Relaxed structures: monolayer BiOCl on Cu3Au(111)

The learned potential PET-MAD placed the sheet on the contact. DFT then relaxed the sheet and the contact's outer planes.

The sheet on a slab of the contact (Au15Bi10Cl10Cu45O10), relaxed in r2SCAN+rVV10:
90
Lattice="3.8515 3.8515 0 -11.5544 7.7029 0 0 0 30.6349" pbc="T T F"
Au 0.856 2.996 7.017
Au -4.279 4.279 7.017
Au -5.563 9.415 7.017
Cu -1.07 1.07 7.102
Cu -1.712 3.638 7.102
Cu -6.847 4.921 7.102
Cu 0.214 5.563 7.102
Cu -2.354 6.205 7.102
Cu -4.921 6.847 7.102
Cu -7.489 7.489 7.102
Cu -10.057 8.131 7.102
Cu -8.131 10.057 7.102
Au 0 0 9.204
Cu 1.926 1.926 9.165
Cu -0.642 2.568 9.165
Cu -3.21 3.21 9.165
Cu -5.777 3.852 9.165
Cu 1.284 4.493 9.165
Au -1.284 5.135 9.204
Cu -3.852 5.777 9.165
Au -6.419 6.419 9.204
Cu -8.987 7.061 9.165
Cu -4.493 8.345 9.165
Cu -7.061 8.987 9.165
Cu 0.428 1.498 11.297
Au -2.14 2.14 11.283
Cu 2.354 3.424 11.297
Cu -0.214 4.065 11.297
Cu -2.782 4.707 11.297
Cu -5.349 5.349 11.297
Cu -7.917 5.991 11.297
Cu -0.856 6.633 11.297
Au -3.424 7.275 11.283
Cu -5.991 7.917 11.297
Au -8.559 8.559 11.283
Cu -6.633 10.485 11.297
Cu -1.07 1.07 13.401
Au 0.856 2.996 13.409
Cu -1.712 3.638 13.401
Au -4.279 4.279 13.409
Cu -6.847 4.921 13.401
Cu 0.214 5.563 13.401
Cu -2.354 6.205 13.401
Cu -4.921 6.847 13.401
Cu -7.489 7.489 13.401
Cu -10.057 8.131 13.401
Au -5.563 9.415 13.409
Cu -8.131 10.057 13.401
Cu -0.681 2.503 15.444
Cu -3.141 3.146 15.463
Cu 1.337 4.514 15.534
Au -1.238 5.11 15.533
Cu -3.794 5.824 15.454
Au -6.38 6.384 15.532
Cu -8.921 7.085 15.455
Cu -1.952 7.646 15.494
Cu -4.427 8.276 15.457
Cu -7.094 8.927 15.497
Cu -9.562 9.551 15.465
Au -7.679 11.498 15.533
Cl -6.347 4.45 18.338
Cl 1.324 4.474 18.296
Cl -6.351 8.415 18.322
Cl -2.573 4.459 18.361
Cl -10.177 8.385 18.36
Bi -0.591 2.568 19.721
Bi -8.287 6.43 19.715
Bi -4.44 6.416 19.714
Bi -0.597 6.414 19.713
Bi -8.285 10.28 19.706
O -0.587 0.652 20.98
O -2.526 2.555 20.974
O 1.34 2.578 20.969
O -4.452 4.482 20.974
O -0.598 4.479 20.981
O -6.36 6.427 20.977
O -2.529 6.409 20.981
O -8.276 8.364 20.972
O -4.435 8.354 20.965
O -6.346 10.288 20.972
Bi -6.369 4.494 22.242
Bi -2.522 4.487 22.244
Bi 1.335 4.493 22.247
Bi -10.211 8.355 22.24
Bi -6.359 8.354 22.24
Cl -0.591 2.565 23.633
Cl -8.282 6.434 23.627
Cl -4.444 6.418 23.628
Cl -0.603 6.411 23.629
Cl -8.279 10.281 23.626

The sheet on a slab of the contact (Au18Bi10Cl10Cu54O10), relaxed in r2SCAN+rVV10:
102
Lattice="3.8515 3.8515 0 -11.5544 7.7029 0 0 0 32.7726" pbc="T T F"
Au -2.14 2.14 7.048
Au -3.424 7.275 7.048
Au -8.559 8.559 7.048
Cu 0.428 1.498 7.133
Cu 2.354 3.424 7.133
Cu -0.214 4.065 7.133
Cu -2.782 4.707 7.133
Cu -5.349 5.349 7.133
Cu -7.917 5.991 7.133
Cu -0.856 6.633 7.133
Cu -5.991 7.917 7.133
Cu -6.633 10.485 7.133
Cu -1.07 1.07 9.197
Au 0.856 2.996 9.234
Cu -1.712 3.638 9.197
Au -4.279 4.279 9.234
Cu -6.847 4.921 9.197
Cu 0.214 5.563 9.197
Cu -2.354 6.205 9.197
Cu -4.921 6.847 9.197
Cu -7.489 7.489 9.197
Cu -10.057 8.131 9.197
Au -5.563 9.415 9.234
Cu -8.131 10.057 9.197
Au 0 0 11.312
Cu 1.926 1.926 11.322
Cu -0.642 2.568 11.322
Cu -3.21 3.21 11.322
Cu -5.777 3.852 11.322
Cu 1.284 4.493 11.322
Au -1.284 5.135 11.312
Cu -3.852 5.777 11.322
Au -6.419 6.419 11.312
Cu -8.987 7.061 11.322
Cu -4.493 8.345 11.322
Cu -7.061 8.987 11.322
Cu 0.428 1.498 13.439
Au -2.14 2.14 13.438
Cu 2.354 3.424 13.439
Cu -0.214 4.065 13.439
Cu -2.782 4.707 13.439
Cu -5.349 5.349 13.439
Cu -7.917 5.991 13.439
Cu -0.856 6.633 13.439
Au -3.424 7.275 13.438
Cu -5.991 7.917 13.439
Au -8.559 8.559 13.438
Cu -6.633 10.485 13.439
Cu -1.07 1.07 15.543
Au 0.856 2.996 15.55
Cu -1.712 3.638 15.543
Au -4.279 4.279 15.55
Cu -6.847 4.921 15.543
Cu 0.214 5.563 15.543
Cu -2.354 6.205 15.543
Cu -4.921 6.847 15.543
Cu -7.489 7.489 15.543
Cu -10.057 8.131 15.543
Au -5.563 9.415 15.55
Cu -8.131 10.057 15.543
Cu -0.676 2.509 17.643
Cu -3.142 3.133 17.605
Cu 1.351 4.519 17.594
Cu -8.929 7.113 17.595
Cu -1.967 7.642 17.583
Cu -4.424 8.285 17.603
Cu -7.086 8.931 17.635
Cu -9.561 9.561 17.596
Au -1.262 5.08 17.673
Cu -3.799 5.801 17.678
Au -6.372 6.399 17.673
Au -7.661 11.522 17.673
Cl 0.041 2.028 20.423
Cl -3.843 5.774 20.399
Cl -7.658 9.609 20.445
Cl -7.746 5.764 20.468
Cl 0.062 5.845 20.467
Bi -5.758 3.875 21.831
Bi -1.896 3.886 21.814
Bi 1.954 3.888 21.824
Bi -9.606 7.724 21.822
Bi -5.765 7.721 21.823
O 0.029 0.033 23.085
O -1.886 1.971 23.081
O 1.954 1.961 23.072
O -3.827 3.886 23.076
O 0.044 3.895 23.08
O -5.766 5.784 23.089
O -1.902 5.811 23.089
O -7.696 7.717 23.089
O -3.844 7.712 23.082
O -5.768 9.641 23.081
Bi 0.031 1.961 24.349
Bi 0.03 5.812 24.348
Bi -7.689 5.794 24.353
Bi -3.832 5.8 24.356
Bi -7.684 9.654 24.351
Cl -5.759 3.872 25.742
Cl -1.89 3.887 25.734
Cl 1.959 3.892 25.736
Cl -9.61 7.727 25.736
Cl -5.771 7.717 25.737
